Relaxed structures: amorphous Sb40S32Se28

A learned potential made each cell by melting and quenching, and DFT then relaxed it at 0 K.

A cell of the glass, with its volume free (32 S, 40 Sb and 28 Se atoms), relaxed in r2SCAN+rVV10:
100
Lattice="14.3393 0 0 0 14.3393 0 0 0 14.3393" pbc="T T T"
S 6.248 14.088 0.105
Sb 3.897 2.505 0.345
Sb 12.41 6.435 0.345
Sb 3.439 6.512 0.404
Sb 5.995 11.686 0.548
Se 13.293 12.078 0.591
Se 2.936 12.108 0.848
S 10.387 9.483 1.093
S 6.023 3.279 1.214
S 10.156 5.946 1.189
Sb 7.676 1.397 1.477
Se 2.488 4.319 1.511
Sb 1.064 9.814 1.476
Se 9.747 13.282 1.508
Se 6.649 8.025 1.669
Se 11.681 2.281 1.757
Sb 1.184 13.827 1.763
S 13.629 5.115 2.116
Se 2.815 8.089 2.428
S 13.333 8.654 2.418
Se 3.457 0.845 2.551
S 6.769 11.748 2.864
Sb 11.924 13.699 2.894
Sb 10.963 4.408 3.135
S 8.433 3.772 3.185
S 11.51 11.359 3.632
S 7.026 0.522 3.69
Se 1.173 11.217 3.7
Sb 14.25 6.828 3.768
Sb 6.358 9.504 3.794
Sb 5.49 5.306 4.073
Se 0.275 1.246 4.602
S 8.665 9.417 4.667
Sb 2.812 2.229 4.777
Sb 8.841 6.965 4.8
S 12.009 7.087 4.835
Sb 13.314 10.242 4.835
Se 10.683 0.284 5.109
Sb 7.925 2.308 5.128
Se 3.116 5.754 5.079
Sb 9.07 12.58 5.264
S 5.648 3.324 5.516
S 6.541 6.806 5.717
S 11.458 3.503 5.815
S 3.875 0.597 6.312
Sb 1.987 13.267 6.465
S 13.815 11.905 6.747
Sb 13.327 2.044 6.751
Se 0.717 4.017 6.889
Sb 12.044 5.7 6.943
Se 1.122 8.21 6.948
S 10.293 11.231 6.992
Se 7.363 13.775 6.988
Sb 3.568 7.327 7.097
Se 9.605 6.611 7.259
Se 3.275 11.373 7.852
Sb 11.861 12.814 7.976
Se 0.872 0.139 8.518
S 9.712 1.821 8.722
Se 12.66 8.349 8.732
Sb 1.08 10.173 8.769
Sb 2.611 2.079 8.892
Se 6.097 2.756 8.979
Se 3.384 5.499 8.972
Sb 8.952 13.814 9.041
Sb 8.356 4.108 9.314
Sb 0.797 5.268 9.252
Sb 10.433 9.453 9.593
Se 7.057 10.465 9.573
Se 11.542 4.589 9.801
Sb 5.538 12.636 9.778
Sb 11.89 2.103 10.026
Sb 5.412 8.489 10.034
Se 7.374 6.698 10.274
S 2.219 8.569 10.304
Se 11.811 11.6 10.299
S 3.847 0.795 10.633
Se 1.01 3.15 10.709
S 7.444 13.932 10.935
Sb 13 7.534 11.243
Sb 5.97 2.186 11.476
S 8.256 3.732 11.731
S 10.662 8.164 11.72
S 1.332 12.349 11.71
S 4.694 11.744 11.918
S 4.603 4.305 12.154
Se 11.074 1.228 12.38
S 13.719 9.585 12.377
Sb 6.56 5.785 12.602
Se 5.222 8.27 12.605
Sb 1.825 9.282 12.625
Sb 3.188 13.533 12.79
Sb 13.736 13.516 12.782
S 12.5 4.474 13.189
S 1.441 6.902 13.378
S 8.013 10.916 13.383
Sb 10.501 3.274 13.93
S 0.799 0.827 13.995
Sb 10.504 11.52 14.066
Sb 8.484 8.578 14.189

A cell of the glass, with its volume free (32 S, 40 Sb and 28 Se atoms), relaxed in r2SCAN+rVV10:
100
Lattice="14.2491 0 0 0 14.2491 0 0 0 14.2491" pbc="T T T"
Se 4.878 14.136 0.081
S 13.342 6.428 0.405
Sb 13.138 13.592 0.431
Se 8.321 1.128 0.626
Sb 2.425 13.154 0.714
Sb 3.835 2.327 1.02
Se 7.635 11.74 1.01
Sb 4.463 9.699 1.091
Se 2.369 8.221 1.157
Se 10.925 9.213 1.257
S 8.282 6.15 1.384
S 14.233 10.956 1.398
Se 14.126 2.495 1.487
Sb 8.272 8.639 1.619
S 11.123 13.028 1.713
S 10.963 3.59 2
Sb 6.72 13.93 2.012
Sb 11.608 6.645 2.142
S 5.785 3.142 2.256
S 2.431 4.461 2.493
S 5.577 8.094 2.809
S 3.053 0.877 2.894
Se 3.652 11.441 2.927
Sb 8.894 3.842 3.354
Sb 11.896 1.791 3.523
Sb 1.178 10.466 3.493
S 13.416 7.366 3.644
Sb 1.399 2.533 3.686
Sb 4.516 4.949 3.764
S 9.008 8.766 3.979
S 0.949 12.803 4.411
S 2.873 7.138 4.511
S 12.462 10.699 4.51
S 8.983 12.626 4.487
Sb 7.526 10.687 4.575
Se 9.612 1.747 4.747
S 9.845 5.54 4.91
Sb 5.345 1.498 5.013
Sb 4.692 8.741 5.063
Se 12.984 3.406 5.296
Sb 12.259 8.426 5.566
Se 3.544 3.355 5.694
S 11.964 13.982 6.005
S 7.048 2.895 6.116
Sb 13.605 12.153 6.151
Sb 1.157 6.398 6.254
Se 5.94 6.937 6.512
Sb 10.743 3.989 6.635
S 0.26 8.687 6.622
Sb 10.129 12.409 6.672
S 4.669 14.073 6.709
S 7.636 10.265 6.968
Sb 8.351 7.665 7.208
S 12.251 5.914 7.475
Se 1.08 0.73 7.565
Se 8.474 14.192 7.571
Sb 6.064 4.188 7.98
Se 2.806 6.34 8.173
S 3.51 9.794 8.294
Sb 2.268 11.956 8.331
Sb 3.556 1.244 8.397
Sb 0.151 3.052 8.435
Se 8.402 5.1 8.472
Se 11.641 9.198 9.438
Sb 1.622 8.689 9.521
Sb 6.158 12.272 9.514
Se 6.497 2.082 9.567
Se 12.296 2.354 9.65
Sb 11.179 6.589 9.624
S 8.132 8.093 9.688
Se 11.173 12.854 9.797
Sb 9.41 0.533 9.902
S 0.709 11.141 9.922
Sb 9.287 10.269 10.012
Se 3.731 13.429 10.124
S 1.785 2.87 10.391
Sb 5.297 8.401 10.705
S 4.8 5.171 10.839
Sb 2.284 5.261 10.964
Se 13.433 6.261 10.985
Sb 13.134 14.129 11.009
Se 7.528 13.543 11.313
S 5.9 10.71 11.388
S 2.915 8.325 11.628
Sb 5.573 3.045 11.804
S 9.423 10.162 12.476
Se 7.753 4.215 12.561
S 10.205 6.745 12.662
Se 13.082 11.883 12.736
Se 1.816 0.58 12.85
Sb 12.077 5.16 12.947
Sb 11.466 8.897 12.899
Se 11.813 1.011 12.982
Se 6.49 8.078 13.049
Sb 0.526 2.817 13.22
S 2.915 11.348 13.313
Se 2.31 4.687 13.522
Sb 1.034 9.778 13.694
Sb 9.588 13.192 14.046
Sb 6.321 5.721 14.135

A cell of the glass, with its volume free (32 S, 40 Sb and 28 Se atoms), relaxed in r2SCAN+rVV10:
100
Lattice="14.304 0 0 0 14.304 0 0 0 14.304" pbc="T T T"
Sb 7.12 8.753 0.009
Se 2.1 1.545 0.069
S 7.718 2.189 0.104
Sb 3.079 13.508 0.561
S 5.27 0.369 0.926
Sb 13.374 10.952 0.978
Sb 1.071 7.247 1.1
Se 0.868 4.615 1.314
S 1.407 10.296 1.467
Sb 10.247 1.058 1.655
Se 12.215 8.845 2.139
S 7.654 5.408 2.236
S 8.24 8.812 2.262
Sb 9.524 10.939 2.285
Se 4.426 3.99 2.4
Se 12.567 0.182 2.536
Sb 10.041 5.986 2.647
Sb 4.685 7.624 2.595
S 4.756 10.082 2.911
S 2.273 13.425 2.879
S 7.574 12.211 3.22
S 2.275 7.47 3.284
Sb 13.249 2.531 3.408
S 10.395 3.71 3.633
Sb 2.073 4.495 3.613
Sb 1.92 11.133 3.714
Sb 4.573 1.765 3.775
S 1.388 2.046 3.818
Se 7.133 2.045 3.771
Se 13.722 11.784 4.33
Se 13.418 5.736 4.497
Sb 6.711 10.16 4.454
Sb 12.37 9.582 4.646
S 10.274 10.856 4.622
Sb 7.433 5.353 4.706
S 9.443 6.9 4.863
Se 5.497 7.1 5.016
S 9.787 0.251 5.234
Sb 7.328 0.049 5.403
Sb 11.514 4.493 5.789
S 12.724 2.31 5.869
S 4.175 3.003 5.923
Se 2.952 13.788 6.044
S 5.796 11.583 6.387
Sb 2.09 1.893 6.641
Sb 0.042 7.085 6.729
S 3.389 8.906 6.72
Sb 9.714 1.749 7.193
Se 2.097 5.532 7.151
S 8.363 9.213 7.34
Sb 12.438 13.4 7.36
Sb 9.149 11.595 7.505
S 7.36 1.326 7.596
Sb 1.782 10.592 7.567
Se 11.701 10.921 7.862
Se 5.675 5.986 8.052
S 12.843 5.75 8.164
Sb 10.87 7.362 8.169
Sb 4.424 13.738 8.185
Sb 6.211 10.052 8.314
Sb 3.365 7.295 8.609
S 9.292 5.525 8.665
S 10.501 14.221 8.694
Se 0.639 8.925 9.131
Se 3.001 1.423 9.197
S 14.01 13.879 9.208
Se 3.248 11.742 9.417
Se 7.662 11.737 9.713
Sb 7.43 6.631 9.895
Sb 5.263 3.152 10.037
Sb 12.773 1.672 10.063
Sb 1.18 4.03 10.082
Se 11.448 8.428 10.448
S 11.466 4.056 11.124
Se 11.277 12.004 11.226
S 9.113 1.564 11.287
Se 3.434 4.537 11.283
Se 0.261 6.133 11.353
Se 5.256 8.746 11.474
Sb 13.836 11.494 11.488
S 0.298 2.231 11.601
Se 6.885 4.767 11.623
S 5.252 1.233 11.736
Sb 2.64 8.603 12.013
Sb 5.105 11.294 12.023
Sb 10.073 7.035 12.106
Sb 11.696 14.276 12.396
Sb 7.488 0.399 12.795
Sb 9.459 3.45 12.854
Sb 13.091 4.615 12.897
S 2.813 10.89 12.898
Se 9.274 9.337 13.034
S 13.621 9.646 13.188
Se 14.053 13.467 13.213
S 11.739 6.514 13.819
Sb 4.519 2.459 14.092
Se 3.322 7.188 14.091
S 11.404 2.337 14.155
Se 10.093 13.347 14.248
Se 6.487 11.264 14.253

A cell of the glass, with its volume free (32 S, 40 Sb and 28 Se atoms), relaxed in r2SCAN+rVV10:
100
Lattice="14.1646 0 0 0 14.1646 0 0 0 14.1646" pbc="T T T"
S 12.963 1.468 0.031
Sb 6.652 10.537 0.035
S 9.38 1.817 0.211
Sb 2.102 6.404 0.295
Se 5.589 8.174 0.251
S 11.832 6.733 0.416
S 2.338 1.474 0.836
Sb 14.1 12.958 0.93
Sb 13.168 8.865 0.984
S 9.713 9.553 1.098
S 5.782 0.255 1.297
Sb 0.432 2.94 1.323
Sb 4.273 2.955 1.547
Sb 3.826 12.723 1.506
Sb 9.732 7.114 1.7
Se 1.41 10.809 1.685
S 8.956 12.745 1.835
S 0.789 7.479 2.052
S 5.483 11.039 2.227
Se 2.639 4.88 2.359
Se 6.532 5.201 2.362
Se 10.576 3.865 2.828
Sb 12.587 5.435 3.119
Sb 11.318 0.032 3.23
Sb 9.647 10.79 3.213
Sb 7.116 13.695 3.217
S 8.013 1.854 3.332
Sb 4.92 7.111 3.261
Se 12.123 11.72 3.401
S 11.246 7.521 3.668
S 3.343 13.118 3.924
Se 13.702 0.904 4.065
Se 4.258 2.278 4.057
Se 6.945 8.612 4.187
Sb 1.611 11.374 4.268
Sb 6.204 3.914 4.66
Se 3.054 9.237 4.83
Se 13.63 8.996 5.248
S 10.022 13.772 5.322
Sb 9.236 1.934 5.501
Sb 0.982 6.891 5.456
Se 4.63 5.887 5.58
Sb 5.371 10.292 5.648
Se 13.163 5.064 5.72
Se 9.436 5.267 6.103
Sb 5.739 13.71 6.32
Sb 14.137 1.385 6.568
Sb 11.206 7.244 6.667
Sb 7.389 7.256 6.79
S 9.262 8.916 6.949
Se 7.594 12.021 6.911
Se 7.09 1.805 7.022
Se 0.278 13.032 7.257
Sb 2.307 3.964 7.407
S 3.886 12.174 7.402
Se 3.442 1.574 7.503
S 5.336 8.779 7.634
Sb 0.708 9.609 7.648
S 11.995 1.837 7.688
S 1.397 7.267 7.881
Sb 11.478 13.691 8.487
Sb 9.162 4.576 8.677
S 4.028 4.949 8.864
Se 11.394 5.94 9.049
S 12.765 9.336 8.988
Sb 2.314 13.163 9.012
S 9.265 0.395 9.201
S 7.483 6.227 9.199
Se 0.581 3.879 9.364
Sb 5.017 2.26 9.555
Sb 8.014 12.384 9.755
Sb 4.949 10.125 9.897
S 10.202 11.297 9.903
Sb 9.44 8.908 9.982
Se 2.084 10.715 10.045
S 5.295 13.925 9.958
S 12.627 13.836 10.75
Sb 12.875 7.618 10.809
Sb 2.609 4.612 10.924
Se 4.075 7.95 10.967
S 7.38 9.746 11.135
S 3.283 2.259 11.307
Se 11.44 3.193 11.321
S 7.662 2.437 11.355
Sb 13.59 1.787 11.721
Sb 9.663 1.014 11.949
Sb 13.624 11.386 11.873
S 10.994 8.599 11.967
Sb 6.286 7.111 12.101
S 8.01 13.104 12.426
Sb 5.741 14.025 12.402
S 5.191 4.942 12.655
Se 4.666 11.593 12.769
Se 1.276 12.985 12.837
Se 0.402 8.928 12.908
Se 8.974 5.359 13.2
Se 0.486 4.578 13.407
Sb 7.179 3.532 13.557
S 12.277 11.783 13.944
Sb 10.938 3.708 14.157

A cell of the glass, with its volume free (32 S, 40 Sb and 28 Se atoms), relaxed in r2SCAN+rVV10:
100
Lattice="14.3097 0 0 0 14.3097 0 0 0 14.3097" pbc="T T T"
Se 7.498 8.341 0.045
Se 4.169 1.497 0.105
S 9.085 5.14 0.576
S 13.652 5.154 0.603
Sb 7.046 3.78 0.929
Sb 1.72 4.89 0.973
Sb 5.321 7.257 1.089
S 0.044 9.46 1.109
Se 10.729 10.619 1.263
Se 13.03 0.915 1.4
S 5.01 10.539 1.72
Sb 13.13 11.526 1.725
Sb 3.941 13.665 1.675
S 1.504 13.345 1.775
Se 9.705 1.62 2.155
Sb 8.979 6.562 2.572
S 7.149 13.453 2.563
Se 1.444 2.885 2.678
Se 2.307 6.731 2.703
Sb 7.283 10.965 2.772
Sb 11.335 3.546 2.86
Sb 4.083 2.943 3.283
Se 6.524 6.155 3.282
Se 12.658 6.885 3.358
Sb 0.425 8.509 3.374
Sb 10.767 9.545 3.681
S 3.84 0.537 3.931
S 6.863 2.272 3.913
S 9.704 4.854 4.243
S 12.856 10.715 4.262
Se 2.628 10.996 4.349
Sb 4.438 9.1 4.451
Sb 11.023 13.196 4.734
Sb 6.636 14.296 4.811
S 9.439 11.354 4.909
S 11.973 2.521 5.004
S 6.379 10.508 4.999
S 9.161 0.509 5.233
Sb 0.083 2.194 5.272
S 4.069 3.865 5.567
Sb 6.528 3.805 5.844
Sb 12.6 6.271 5.94
S 0.851 4.405 6.021
S 0.087 7.854 6.473
S 0.936 13.429 6.485
S 10.885 8.043 6.556
Sb 8.786 6.755 6.736
Se 4.071 8.745 7.01
Sb 2.378 10.745 6.951
Sb 3.059 0.234 7.193
Se 11.609 13.122 7.309
S 4.224 12.365 7.506
Se 6.529 1.953 7.691
Sb 9.49 0.501 7.804
S 13.444 1.947 7.756
Se 7.954 12.718 8.128
Se 9.573 4.771 8.163
S 5.965 5.596 8.293
Sb 0.99 3.839 8.469
Se 8.119 8.658 8.509
Se 2.659 6.082 8.718
Sb 14.208 14.08 8.678
Sb 0.466 7.597 8.97
Sb 10.4 10.235 9.009
Se 13.266 5.413 9.081
S 2.145 0.594 9.461
Sb 6.871 3.76 9.746
S 12.115 8.611 9.719
Sb 6.201 7.452 9.907
Sb 11.248 2.585 10.087
Se 2.035 10.454 10.199
S 5.949 10.896 10.449
Sb 3.911 12.39 10.439
S 9.815 0.612 10.538
Sb 9.944 6.251 10.607
Se 4.457 3.281 10.718
Sb 7.634 12.712 10.699
Se 5.82 0.409 10.836
Sb 3.195 5.462 11.283
S 7.554 6.119 11.456
Se 9.943 10.745 11.474
Se 13.12 1.428 11.561
Sb 11.768 13.351 11.697
Se 1.322 3.784 11.849
S 10.368 4.11 11.8
Se 0.509 7.563 12.071
Sb 12.451 9.13 12.165
Sb 13.478 5.352 12.453
Sb 2.103 10.347 12.828
Se 4.194 8.675 12.882
S 3.561 12.341 13.022
Se 7.755 2.481 13.079
Se 11.05 7.231 13.088
S 13.796 12.418 13.249
Sb 6.304 0.379 13.413
Sb 5.968 10.383 13.707
S 10.353 13.586 13.687
Sb 0.616 0.162 14.093
S 5.34 5.176 14.078
Sb 11 1.589 14.21

A cell of the glass, with its volume free (32 S, 40 Sb and 28 Se atoms), relaxed in r2SCAN+rVV10:
100
Lattice="14.3282 0 0 0 14.3282 0 0 0 14.3282" pbc="T T T"
S 12.283 11.928 0.047
Sb 11.187 14.149 0.177
Se 9.861 6.029 0.303
Se 8.472 2.152 0.499
Sb 8.614 10.51 0.48
S 4.759 1.466 0.611
Se 1.638 7.859 0.743
Sb 11.516 8.063 0.664
Sb 5.013 9.535 0.855
Se 5.981 5.027 1.066
Sb 0.443 5.368 1.092
Se 12.652 3.21 1.225
Sb 7.258 0.035 1.491
Se 9.608 13.282 2.084
S 9.922 9.213 2.256
Se 0.395 13.676 2.276
Se 6.296 11.202 2.408
Sb 2.187 1.201 2.591
S 12.673 6.939 2.63
S 5.07 7.803 2.664
Sb 2.713 6.996 2.933
Sb 11.39 4.845 2.986
Sb 1.509 11.202 3.108
Sb 6.026 3.507 3.161
Se 13.308 10.608 3.192
S 4.088 14.091 3.363
S 3.584 3.763 3.473
Sb 8.101 7.367 3.521
Se 9.356 2.748 4.322
Se 1.948 8.828 4.509
Sb 5.358 9.957 4.629
S 13.024 4.037 4.709
Se 6.341 5.506 4.852
S 9.848 6.393 5.024
Se 1.301 1.519 5.087
Sb 7.814 0.771 5.183
S 7.583 9.032 5.258
Sb 13.937 6.164 5.481
S 1.8 11.986 5.485
S 11.16 9.265 5.668
Sb 3.471 13.787 5.692
Sb 13.279 10.489 5.782
Sb 3.136 3.27 5.861
Se 5.83 12.261 6.041
Sb 8.492 4.484 6.056
Sb 9.821 12.051 6.063
S 12.214 12.66 6.195
S 6.509 2.311 6.503
Se 1.912 5.442 6.535
S 9.214 14.309 7.044
Sb 12.097 1.571 7.112
Se 4.685 8.329 7.101
Sb 2.372 9.273 7.545
S 12.87 6.39 7.7
S 14.196 2.704 7.83
Sb 10.503 8.867 8.028
S 10.829 3.389 8.224
S 9.398 11.079 8.298
Sb 5.931 10.727 8.59
S 3.418 11.399 8.601
Sb 5.908 0.174 8.712
S 5.171 4.285 9.05
Sb 12.939 4.357 9.127
Se 3.396 0.992 9.172
S 12.518 9.768 9.163
Se 12.067 14.191 9.166
Se 7.532 7.066 9.265
Sb 7.553 3.663 9.374
Sb 4.966 7.041 9.878
S 2.016 8.522 9.986
S 6.08 12.596 10.286
S 1.926 4.224 10.424
S 7.027 1.488 10.471
Sb 13.325 7.904 10.57
Sb 0.388 0.736 10.835
Sb 3.982 2.955 10.783
Se 11.056 6.399 10.824
S 5.409 9.433 10.85
Sb 10.779 1.312 10.878
Sb 3.115 10.479 10.966
Se 0.403 12.489 11.082
Sb 8.632 6.924 11.714
Se 8.355 4.284 11.809
Sb 11.936 11.315 11.997
S 12.821 1.663 12.229
Sb 2.22 5.864 12.321
Se 9.882 13.616 12.295
Se 4.83 6.119 12.391
Se 13.737 9.42 12.61
Se 9.93 9.59 12.629
Sb 4.543 14.18 13.042
Se 1.552 0.947 13.27
Sb 11.589 4.364 13.444
S 13.424 6.025 13.426
Se 6.88 13.083 13.583
Sb 6.311 3.087 13.683
Sb 1.014 12.794 13.874
S 2.226 4.205 14.091
S 7.048 8.679 14.172
S 3.461 12.346 14.223
